Relaxed structures from a DFT study of Ge on Ni's site at the 1/2⟨110⟩ edge dislocation in Ni (Fm-3m)

They can include metastable forms and reference structures, such as a clean host or a free molecule. Learned potentials proposed many of the starting structures, and made any amorphous part.

The defect in the dipole's cell (GeNi743, net moment 476.1 μB), relaxed in RPBE with the first 506 atoms held:
744
Lattice="39.1815 0 0 0.065 24.6281 2.177 0 0 8.7077" pbc="T T T"
Ni 5.108 1.244 0.644
Ni 7.734 1.296 0.631
Ni 10.379 1.299 0.629
Ni 13.014 1.258 0.639
Ni 28.683 6.847 0.636
Ni 23.668 6.92 0.636
Ni 26.174 6.865 0.636
Ni 31.193 6.863 0.636
Ni 33.701 6.915 0.635
Ni 21.172 7.009 0.636
Ni 36.202 7.001 0.634
Ni 18.698 7.128 0.649
Ni 38.684 7.111 0.64
Ni 20.858 0.911 0.698
Ni 18.248 1.038 0.679
Ni 39.068 1.021 0.682
Ni 2.495 1.144 0.663
Ni 15.633 1.165 0.658
Ni 1.95 7.242 0.672
Ni 16.267 7.271 0.694
Ni 4.35 7.377 0.751
Ni 13.881 7.39 0.792
Ni 6.726 7.414 0.866
Ni 9.112 7.386 0.933
Ni 11.504 7.396 0.901
Ni 17.029 3.124 1.344
Ni 3.725 3.226 1.322
Ni 14.4 3.247 1.309
Ni 6.372 3.305 1.284
Ni 9.052 3.316 1.261
Ni 11.738 3.307 1.273
Ni 22.227 2.881 1.39
Ni 19.637 2.994 1.37
Ni 37.691 2.981 1.375
Ni 1.107 3.103 1.352
Ni 24.971 8.947 1.364
Ni 27.45 8.913 1.356
Ni 29.931 8.911 1.356
Ni 32.411 8.943 1.363
Ni 22.498 9.021 1.375
Ni 34.887 9.013 1.372
Ni 20.04 9.131 1.393
Ni 37.35 9.117 1.386
Ni 0.614 9.246 1.412
Ni 17.6 9.268 1.424
Ni 20.211 15.354 1.45
Ni 3.046 9.382 1.454
Ni 15.171 9.404 1.471
Ni 5.475 9.473 1.51
Ni 12.743 9.474 1.529
Ni 0.458 15.472 1.48
Ni 17.768 15.489 1.479
Ni 2.919 15.581 1.495
Ni 15.308 15.595 1.495
Ni 5.393 15.655 1.505
Ni 7.874 15.692 1.512
Ni 10.355 15.694 1.513
Ni 12.835 15.663 1.506
Ni 7.901 9.487 1.557
Ni 10.321 9.48 1.565
Ni 7.706 5.32 1.839
Ni 10.4 5.315 1.826
Ni 4.979 5.29 1.928
Ni 13.115 5.297 1.888
Ni 18.449 5.08 2.047
Ni 2.304 5.186 2.016
Ni 15.824 5.208 1.991
Ni 26.131 4.813 2.101
Ni 28.675 4.793 2.104
Ni 31.219 4.811 2.102
Ni 23.583 4.872 2.093
Ni 33.765 4.868 2.095
Ni 21.026 4.964 2.076
Ni 36.318 4.956 2.081
Ni 38.884 5.065 2.058
Ni 23.775 11.042 2.103
Ni 21.322 11.14 2.126
Ni 36.073 11.129 2.122
Ni 38.519 11.255 2.146
Ni 6.521 23.87 2.143
Ni 9.123 23.899 2.14
Ni 11.729 23.88 2.143
Ni 18.88 11.273 2.152
Ni 1.777 11.389 2.175
Ni 16.441 11.41 2.183
Ni 4.22 11.498 2.208
Ni 13.998 11.509 2.219
Ni 6.668 11.551 2.242
Ni 19.109 17.493 2.223
Ni 1.602 17.592 2.234
Ni 16.632 17.608 2.233
Ni 4.101 17.68 2.233
Ni 6.608 17.737 2.232
Ni 11.627 17.743 2.233
Ni 14.134 17.693 2.233
Ni 9.118 17.758 2.233
Ni 19.539 23.582 2.188
Ni 1.325 23.69 2.171
Ni 16.931 23.709 2.169
Ni 3.924 23.797 2.155
Ni 14.329 23.814 2.152
Ni 9.111 11.559 2.261
Ni 11.552 11.55 2.251
Ni 1.19 1.083 2.85
Ni 16.941 1.103 2.846
Ni 3.801 1.199 2.83
Ni 14.324 1.217 2.825
Ni 6.419 1.277 2.813
Ni 9.055 1.302 2.806
Ni 11.7 1.285 2.81
Ni 29.938 6.85 2.813
Ni 24.92 6.888 2.813
Ni 27.428 6.852 2.813
Ni 32.447 6.885 2.813
Ni 22.418 6.961 2.812
Ni 34.953 6.954 2.812
Ni 19.931 7.065 2.817
Ni 37.446 7.053 2.812
Ni 0.732 7.174 2.829
Ni 17.476 7.196 2.843
Ni 19.554 0.973 2.865
Ni 3.156 7.313 2.882
Ni 15.07 7.342 2.914
Ni 20.15 13.279 2.883
Ni 0.512 13.399 2.909
Ni 17.709 13.417 2.911
Ni 2.961 13.516 2.931
Ni 15.26 13.531 2.935
Ni 5.305 19.762 2.947
Ni 7.85 19.805 2.942
Ni 10.393 19.809 2.942
Ni 12.938 19.773 2.947
Ni 5.539 7.412 2.986
Ni 12.693 7.405 3.028
Ni 5.42 13.593 2.951
Ni 7.882 13.627 2.967
Ni 10.342 13.628 2.97
Ni 12.802 13.6 2.956
Ni 18.051 19.599 2.978
Ni 2.755 19.685 2.958
Ni 15.489 19.701 2.958
Ni 7.917 7.398 3.088
Ni 10.31 7.385 3.107
Ni 7.709 3.316 3.446
Ni 10.396 3.313 3.439
Ni 38.988 3.041 3.541
Ni 18.335 3.058 3.535
Ni 2.413 3.166 3.515
Ni 15.718 3.189 3.505
Ni 5.044 3.275 3.48
Ni 13.074 3.287 3.467
Ni 26.21 8.926 3.536
Ni 28.69 8.908 3.532
Ni 31.171 8.923 3.536
Ni 23.733 8.979 3.546
Ni 33.65 8.973 3.544
Ni 23.518 2.835 3.574
Ni 20.934 2.935 3.558
Ni 36.397 2.925 3.561
Ni 21.267 9.072 3.56
Ni 36.121 9.061 3.555
Ni 18.818 9.197 3.583
Ni 38.576 9.179 3.574
Ni 1.832 9.315 3.608
Ni 16.385 9.34 3.623
Ni 18.992 15.424 3.644
Ni 3.975 21.765 3.647
Ni 6.55 21.832 3.638
Ni 11.697 21.841 3.638
Ni 14.274 21.78 3.647
Ni 9.123 21.859 3.636
Ni 4.26 9.437 3.658
Ni 13.957 9.45 3.677
Ni 6.689 9.487 3.714
Ni 9.111 9.482 3.743
Ni 11.531 9.481 3.729
Ni 1.686 15.53 3.666
Ni 16.54 15.546 3.665
Ni 4.155 15.623 3.677
Ni 14.072 15.634 3.678
Ni 6.633 15.678 3.686
Ni 9.115 15.697 3.69
Ni 11.595 15.683 3.687
Ni 19.453 21.563 3.685
Ni 1.394 21.666 3.663
Ni 16.857 21.684 3.663
Ni 9.055 5.318 4.001
Ni 11.751 5.312 4.023
Ni 6.346 5.315 4.052
Ni 14.48 5.262 4.12
Ni 19.742 5.019 4.241
Ni 37.598 5.008 4.248
Ni 0.997 5.125 4.218
Ni 17.145 5.144 4.201
Ni 3.63 5.245 4.156
Ni 24.858 4.838 4.275
Ni 27.404 4.798 4.28
Ni 29.947 4.797 4.28
Ni 32.491 4.835 4.277
Ni 22.306 4.915 4.263
Ni 35.04 4.909 4.266
Ni 22.548 11.086 4.291
Ni 20.1 11.204 4.315
Ni 37.297 11.19 4.31
Ni 0.557 11.322 4.337
Ni 17.661 11.343 4.344
Ni 2.625 23.747 4.339
Ni 5.222 23.839 4.325
Ni 15.63 23.765 4.337
Ni 7.821 23.89 4.318
Ni 10.426 23.895 4.318
Ni 13.029 23.852 4.323
Ni 2.998 11.449 4.368
Ni 5.444 11.532 4.402
Ni 12.774 11.536 4.413
Ni 15.22 11.467 4.377
Ni 7.89 11.559 4.431
Ni 10.331 11.557 4.436
Ni 2.849 17.64 4.411
Ni 17.874 17.554 4.407
Ni 5.354 17.713 4.409
Ni 12.881 17.723 4.41
Ni 15.385 17.654 4.41
Ni 7.863 17.752 4.409
Ni 10.373 17.755 4.41
Ni 20.846 23.517 4.375
Ni 18.234 23.647 4.355
Ni 39.206 23.63 4.357
Ni 18.248 1.038 5.032
Ni 39.068 1.021 5.036
Ni 2.495 1.144 5.017
Ni 5.109 1.244 4.998
Ni 15.633 1.165 5.012
Ni 7.734 1.296 4.985
Ni 10.379 1.299 4.983
Ni 13.014 1.258 4.993
Ni 28.683 6.847 4.99
Ni 23.668 6.92 4.989
Ni 26.174 6.865 4.99
Ni 31.193 6.863 4.99
Ni 33.701 6.915 4.989
Ni 21.172 7.009 4.99
Ni 36.202 7.001 4.988
Ni 18.698 7.128 5.003
Ni 38.684 7.111 4.994
Ni 1.95 7.242 5.026
Ni 16.267 7.271 5.048
Ni 21.369 13.211 5.044
Ni 20.858 0.911 5.052
Ni 4.35 7.376 5.105
Ni 13.881 7.39 5.146
Ni 18.93 13.349 5.075
Ni 38.473 13.333 5.073
Ni 1.735 13.461 5.097
Ni 16.486 13.479 5.1
Ni 4.189 13.56 5.118
Ni 6.651 13.615 5.137
Ni 9.112 13.63 5.148
Ni 11.572 13.618 5.142
Ni 14.032 13.571 5.123
Ni 1.477 19.636 5.143
Ni 4.031 19.727 5.128
Ni 14.212 19.741 5.128
Ni 16.768 19.653 5.144
Ni 6.578 19.788 5.12
Ni 9.122 19.812 5.119
Ni 11.665 19.796 5.121
Ni 6.726 7.414 5.22
Ni 19.341 19.54 5.171
Ni 9.112 7.386 5.287
Ni 11.504 7.395 5.255
Ni 6.372 3.305 5.638
Ni 9.051 3.316 5.615
Ni 11.738 3.307 5.626
Ni 22.227 2.881 5.744
Ni 19.637 2.994 5.724
Ni 37.691 2.981 5.728
Ni 1.107 3.103 5.706
Ni 17.029 3.124 5.698
Ni 3.725 3.226 5.675
Ni 14.4 3.247 5.663
Ni 24.971 8.947 5.717
Ni 27.45 8.913 5.71
Ni 29.931 8.911 5.71
Ni 32.411 8.943 5.716
Ni 22.498 9.021 5.729
Ni 34.887 9.013 5.726
Ni 20.04 9.131 5.746
Ni 37.35 9.117 5.739
Ni 0.614 9.246 5.765
Ni 17.6 9.268 5.778
Ni 3.046 9.382 5.808
Ni 15.171 9.404 5.825
Ni 20.211 15.354 5.804
Ni 0.458 15.472 5.834
Ni 17.768 15.489 5.833
Ni 2.919 15.581 5.849
Ni 15.308 15.595 5.849
Ni 18.153 21.625 5.85
Ni 2.686 21.719 5.832
Ni 15.564 21.736 5.831
Ni 5.263 21.803 5.819
Ni 12.985 21.815 5.818
Ni 7.837 21.851 5.813
Ni 10.41 21.855 5.814
Ni 5.475 9.473 5.864
Ni 7.901 9.487 5.911
Ni 10.321 9.48 5.919
Ni 12.743 9.474 5.883
Ni 5.393 15.655 5.858
Ni 7.874 15.692 5.866
Ni 10.355 15.694 5.867
Ni 12.835 15.663 5.86
Ni 7.706 5.32 6.193
Ni 10.4 5.315 6.18
Ni 13.115 5.297 6.241
Ni 15.824 5.208 6.345
Ni 4.98 5.29 6.282
Ni 23.583 4.872 6.447
Ni 33.765 4.868 6.449
Ni 21.026 4.964 6.43
Ni 36.318 4.956 6.435
Ni 18.449 5.08 6.401
Ni 38.884 5.065 6.412
Ni 2.304 5.186 6.37
Ni 26.131 4.813 6.455
Ni 28.675 4.793 6.458
Ni 31.219 4.811 6.456
Ni 23.775 11.042 6.457
Ni 21.322 11.14 6.479
Ni 36.073 11.129 6.476
Ni 18.88 11.273 6.506
Ni 38.519 11.255 6.5
Ni 1.777 11.389 6.529
Ni 16.441 11.41 6.537
Ni 19.539 23.582 6.542
Ni 1.325 23.69 6.525
Ni 16.931 23.709 6.523
Ni 3.924 23.797 6.508
Ni 14.329 23.814 6.506
Ni 6.521 23.87 6.497
Ni 9.123 23.899 6.494
Ni 11.729 23.88 6.496
Ni 4.22 11.498 6.562
Ni 13.998 11.509 6.572
Ni 6.668 11.551 6.596
Ni 9.111 11.559 6.614
Ni 11.552 11.55 6.605
Ni 19.109 17.493 6.577
Ni 1.602 17.592 6.588
Ni 16.632 17.608 6.587
Ni 4.101 17.68 6.587
Ni 6.608 17.737 6.586
Ni 11.627 17.743 6.587
Ni 14.134 17.693 6.587
Ni 9.118 17.758 6.587
Ni 19.554 0.973 7.219
Ni 1.19 1.083 7.204
Ni 16.941 1.103 7.2
Ni 3.801 1.199 7.184
Ni 14.324 1.217 7.179
Ni 6.419 1.277 7.167
Ni 9.056 1.302 7.16
Ni 11.699 1.285 7.164
Ni 29.938 6.85 7.167
Ni 24.92 6.888 7.167
Ni 27.428 6.852 7.167
Ni 32.447 6.885 7.167
Ni 22.418 6.961 7.166
Ni 34.953 6.954 7.166
Ni 19.931 7.065 7.171
Ni 37.446 7.053 7.167
Ni 0.732 7.174 7.183
Ni 17.476 7.196 7.197
Ni 3.156 7.313 7.236
Ni 20.15 13.279 7.237
Ni 15.07 7.342 7.268
Ni 5.539 7.412 7.34
Ni 0.512 13.399 7.263
Ni 17.709 13.417 7.265
Ni 2.961 13.516 7.285
Ni 15.26 13.531 7.289
Ni 5.42 13.593 7.305
Ni 7.882 13.627 7.321
Ni 10.342 13.628 7.324
Ni 12.802 13.6 7.31
Ni 18.051 19.599 7.332
Ni 2.755 19.685 7.312
Ni 15.489 19.701 7.312
Ni 5.305 19.762 7.3
Ni 7.85 19.805 7.296
Ni 10.393 19.809 7.296
Ni 12.938 19.773 7.301
Ni 7.917 7.398 7.442
Ni 12.694 7.405 7.382
Ni 10.31 7.385 7.461
Ni 5.044 3.275 7.834
Ni 7.709 3.316 7.8
Ni 10.396 3.314 7.793
Ni 13.074 3.287 7.821
Ni 23.518 2.835 7.928
Ni 20.934 2.935 7.912
Ni 36.397 2.925 7.915
Ni 38.988 3.041 7.895
Ni 18.335 3.058 7.889
Ni 2.413 3.167 7.869
Ni 15.718 3.19 7.859
Ni 26.21 8.926 7.89
Ni 28.69 8.908 7.886
Ni 31.171 8.923 7.89
Ni 23.733 8.979 7.9
Ni 33.65 8.973 7.898
Ni 21.267 9.072 7.914
Ni 36.121 9.061 7.909
Ni 18.818 9.197 7.937
Ni 38.576 9.179 7.928
Ni 1.832 9.315 7.962
Ni 16.385 9.34 7.977
Ni 4.26 9.437 8.012
Ni 13.957 9.45 8.031
Ni 18.992 15.424 7.998
Ni 1.686 15.53 8.02
Ni 16.54 15.546 8.019
Ni 4.155 15.623 8.031
Ni 14.072 15.634 8.032
Ni 6.633 15.678 8.04
Ni 9.115 15.697 8.045
Ni 11.595 15.683 8.042
Ni 19.453 21.563 8.038
Ni 1.394 21.666 8.017
Ni 16.857 21.684 8.016
Ni 3.975 21.765 8.001
Ni 6.55 21.832 7.992
Ni 11.697 21.841 7.992
Ni 14.274 21.78 8.001
Ni 9.123 21.859 7.99
Ni 6.689 9.487 8.068
Ni 9.111 9.482 8.098
Ni 11.531 9.481 8.083
Ni 6.346 5.315 8.406
Ni 9.054 5.318 8.355
Ni 11.751 5.312 8.377
Ni 3.63 5.245 8.51
Ni 14.48 5.262 8.474
Ni 24.858 4.838 8.629
Ni 27.404 4.798 8.634
Ni 29.947 4.797 8.635
Ni 32.491 4.835 8.631
Ni 22.306 4.915 8.617
Ni 35.04 4.909 8.62
Ni 19.742 5.019 8.595
Ni 37.598 5.008 8.602
Ni 0.997 5.125 8.572
Ni 17.145 5.144 8.556
Ni 22.548 11.086 8.645
Ni 20.1 11.204 8.669
Ni 37.297 11.19 8.664
Ni 0.557 11.322 8.691
Ni 17.661 11.343 8.698
Ni 2.998 11.449 8.722
Ni 15.22 11.467 8.731
Ni 20.846 23.517 8.729
Ni 18.234 23.647 8.709
Ni 39.206 23.63 8.711
Ni 2.625 23.747 8.694
Ni 5.222 23.839 8.679
Ni 15.63 23.765 8.691
Ni 7.821 23.89 8.672
Ni 10.426 23.895 8.672
Ni 13.029 23.852 8.677
Ni 5.444 11.532 8.757
Ni 12.774 11.536 8.767
Ni 7.89 11.559 8.785
Ni 10.331 11.557 8.79
Ni 2.85 17.64 8.765
Ni 17.874 17.554 8.761
Ni 5.354 17.713 8.763
Ni 12.881 17.723 8.764
Ni 15.385 17.654 8.764
Ni 7.863 17.752 8.763
Ni 10.373 17.755 8.764
Ni 21.369 13.211 9.398
Ni 18.93 13.349 9.429
Ni 38.473 13.333 9.427
Ni 1.735 13.461 9.452
Ni 16.486 13.479 9.454
Ni 4.189 13.56 9.472
Ni 6.651 13.615 9.491
Ni 9.112 13.63 9.502
Ni 11.572 13.618 9.496
Ni 14.032 13.571 9.477
Ni 19.341 19.54 9.525
Ni 1.477 19.636 9.497
Ni 4.031 19.727 9.482
Ni 14.212 19.741 9.482
Ni 16.768 19.653 9.498
Ni 6.578 19.788 9.475
Ni 9.121 19.812 9.473
Ni 11.665 19.796 9.475
Ni 18.153 21.625 10.204
Ni 2.686 21.719 10.186
Ni 15.564 21.736 10.185
Ni 5.263 21.803 10.173
Ni 12.985 21.815 10.173
Ni 7.837 21.851 10.168
Ni 10.41 21.855 10.168
Ni 26.061 0.73 0.723
Ni 28.666 0.703 0.723
Ni 31.268 0.726 0.721
Ni 23.458 0.804 0.715
Ni 33.865 0.797 0.713
Ni 36.465 0.902 0.699
Ni 29.956 2.749 1.408
Ni 24.808 2.796 1.402
Ni 27.383 2.751 1.407
Ni 32.528 2.793 1.403
Ni 35.105 2.874 1.391
Ni 25.066 15.131 1.35
Ni 32.335 15.118 1.357
Ni 22.639 15.215 1.406
Ni 34.764 15.208 1.41
Ni 37.195 15.343 1.453
Ni 26.306 17.194 1.991
Ni 28.686 17.202 1.95
Ni 31.093 17.184 2.002
Ni 26.234 10.989 2.084
Ni 28.695 10.972 2.076
Ni 31.156 10.985 2.084
Ni 33.618 11.034 2.103
Ni 23.935 17.222 2.098
Ni 33.468 17.209 2.114
Ni 35.862 17.347 2.192
Ni 21.545 17.353 2.185
Ni 38.304 17.478 2.226
Ni 27.399 23.309 2.235
Ni 30.051 23.299 2.23
Ni 24.767 23.359 2.227
Ni 32.684 23.353 2.222
Ni 22.152 23.457 2.208
Ni 35.298 23.451 2.206
Ni 37.905 23.57 2.188
Ni 27.477 13.044 2.791
Ni 29.919 13.042 2.791
Ni 25.033 13.072 2.816
Ni 32.365 13.063 2.819
Ni 27.362 0.712 2.901
Ni 29.968 0.708 2.901
Ni 24.759 0.762 2.897
Ni 32.567 0.757 2.895
Ni 35.165 0.847 2.883
Ni 22.159 0.853 2.884
Ni 37.766 0.96 2.868
Ni 34.812 13.142 2.852
Ni 22.588 13.151 2.851
Ni 37.252 13.266 2.882
Ni 20.638 19.477 3.014
Ni 36.802 19.466 3.006
Ni 0.198 19.582 2.976
Ni 34.164 19.348 3.071
Ni 23.285 19.355 3.086
Ni 26.011 19.292 3.192
Ni 28.713 19.284 3.233
Ni 31.438 19.286 3.184
Ni 26.281 15.119 3.503
Ni 28.701 15.116 3.484
Ni 31.12 15.109 3.509
Ni 28.669 2.745 3.585
Ni 26.095 2.769 3.582
Ni 31.242 2.767 3.583
Ni 33.816 2.83 3.575
Ni 23.853 15.163 3.556
Ni 33.549 15.154 3.562
Ni 21.426 15.283 3.607
Ni 35.978 15.275 3.611
Ni 38.415 15.409 3.646
Ni 24.701 21.326 3.749
Ni 32.749 21.322 3.739
Ni 22.064 21.433 3.713
Ni 35.38 21.426 3.708
Ni 37.987 21.55 3.683
Ni 27.373 21.29 3.776
Ni 30.069 21.293 3.788
Ni 27.503 17.212 4.131
Ni 29.897 17.202 4.14
Ni 25.124 17.197 4.217
Ni 32.275 17.185 4.229
Ni 25.004 11.01 4.27
Ni 27.464 10.977 4.255
Ni 29.925 10.975 4.255
Ni 32.387 11.004 4.27
Ni 34.847 11.077 4.289
Ni 22.747 17.281 4.325
Ni 34.656 17.276 4.335
Ni 20.334 17.426 4.386
Ni 37.076 17.415 4.39
Ni 0.358 17.537 4.409
Ni 26.082 23.326 4.409
Ni 28.723 23.301 4.408
Ni 31.372 23.321 4.402
Ni 23.46 23.401 4.395
Ni 33.99 23.396 4.391
Ni 36.601 23.509 4.374
Ni 28.698 13.042 4.964
Ni 31.141 13.048 4.98
Ni 23.81 13.104 5.01
Ni 26.256 13.054 4.978
Ni 33.589 13.096 5.013
Ni 36.033 13.201 5.044
Ni 26.06 0.731 5.077
Ni 28.666 0.704 5.078
Ni 31.268 0.727 5.076
Ni 23.459 0.803 5.068
Ni 33.866 0.798 5.067
Ni 36.464 0.901 5.052
Ni 21.952 19.413 5.22
Ni 35.496 19.405 5.206
Ni 38.094 19.526 5.166
Ni 24.641 19.314 5.317
Ni 32.821 19.305 5.294
Ni 27.359 19.287 5.394
Ni 30.07 19.281 5.399
Ni 35.106 2.875 5.745
Ni 25.067 15.133 5.704
Ni 27.491 15.12 5.665
Ni 29.909 15.112 5.669
Ni 32.335 15.123 5.711
Ni 29.956 2.75 5.762
Ni 24.807 2.797 5.756
Ni 27.383 2.751 5.761
Ni 32.529 2.793 5.757
Ni 22.64 15.216 5.76
Ni 34.764 15.209 5.765
Ni 37.195 15.343 5.807
Ni 0.102 21.61 5.85
Ni 26.032 21.301 5.941
Ni 31.421 21.289 5.931
Ni 23.379 21.373 5.907
Ni 34.07 21.369 5.898
Ni 20.756 21.498 5.875
Ni 36.686 21.488 5.871
Ni 28.718 21.284 5.954
Ni 26.313 17.199 6.342
Ni 28.701 17.217 6.295
Ni 31.088 17.183 6.347
Ni 26.234 10.989 6.438
Ni 28.695 10.973 6.429
Ni 31.156 10.985 6.438
Ni 33.618 11.034 6.456
Ni 23.938 17.223 6.451
Ni 33.463 17.217 6.465
Ni 35.86 17.347 6.545
Ni 21.547 17.354 6.539
Ni 37.904 23.57 6.542
Ni 38.304 17.478 6.58
Ni 27.403 23.308 6.588
Ni 30.051 23.306 6.578
Ni 24.77 23.357 6.58
Ni 32.68 23.351 6.575
Ni 35.295 23.449 6.559
Ni 22.152 23.456 6.562
Ni 27.478 13.046 7.145
Ni 29.919 13.042 7.146
Ni 32.567 0.757 7.249
Ni 35.165 0.847 7.237
Ni 22.159 0.854 7.237
Ni 37.766 0.96 7.221
Ni 25.033 13.072 7.17
Ni 32.365 13.064 7.172
Ni 34.812 13.142 7.205
Ni 22.588 13.151 7.204
Ni 37.252 13.266 7.236
Ni 27.363 0.711 7.254
Ni 29.968 0.706 7.254
Ni 24.759 0.763 7.251
Ni 0.199 19.582 7.329
Ni 34.176 19.349 7.414
Ni 23.284 19.355 7.439
Ni 20.638 19.477 7.368
Ni 36.803 19.466 7.358
Ni 26.002 19.293 7.537
Ni 31.473 19.276 7.521
Ni 28.695 19.289 7.578
Ni 28.701 15.12 7.839
Ni 28.67 2.744 7.939
Ni 26.095 2.769 7.936
Ni 31.242 2.766 7.937
Ni 33.816 2.831 7.929
Ni 26.279 15.118 7.856
Ni 31.121 15.111 7.863
Ni 23.853 15.164 7.91
Ni 33.553 15.151 7.914
Ni 21.426 15.283 7.961
Ni 35.979 15.275 7.965
Ni 38.415 15.409 7.999
Ni 37.987 21.55 8.037
Ni 24.699 21.328 8.103
Ni 27.362 21.297 8.128
Ni 30.077 21.293 8.102
Ni 32.758 21.324 8.09
Ni 22.064 21.433 8.067
Ni 35.382 21.427 8.062
Ni 27.503 17.202 8.482
Ni 29.901 17.229 8.484
Ni 25.004 11.009 8.624
Ni 27.464 10.977 8.608
Ni 29.925 10.975 8.609
Ni 32.387 11.003 8.624
Ni 34.847 11.076 8.643
Ni 25.125 17.198 8.572
Ni 32.283 17.167 8.584
Ni 22.747 17.281 8.678
Ni 34.657 17.28 8.69
Ni 20.334 17.426 8.74
Ni 37.078 17.415 8.744
Ni 23.46 23.402 8.748
Ni 33.99 23.397 8.746
Ni 36.601 23.509 8.727
Ni 0.359 17.537 8.762
Ni 26.081 23.328 8.765
Ni 28.729 23.297 8.764
Ni 31.369 23.318 8.758
Ni 28.698 13.042 9.318
Ni 31.141 13.048 9.333
Ni 26.256 13.052 9.331
Ni 23.81 13.103 9.364
Ni 33.589 13.094 9.366
Ni 36.033 13.201 9.398
Ni 38.096 19.526 9.519
Ni 32.874 19.295 9.633
Ni 21.952 19.414 9.574
Ni 35.506 19.407 9.561
Ni 24.633 19.314 9.67
Ni 27.314 19.282 9.739
Ge 30.074 19.29 9.743
Ni 27.49 15.114 10.016
Ni 29.91 15.115 10.019
Ni 20.755 21.498 10.229
Ni 36.688 21.49 10.226
Ni 0.102 21.61 10.204
Ni 26.027 21.304 10.299
Ni 28.714 21.28 10.307
Ni 31.428 21.284 10.285
Ni 23.377 21.374 10.262
Ni 34.073 21.37 10.256
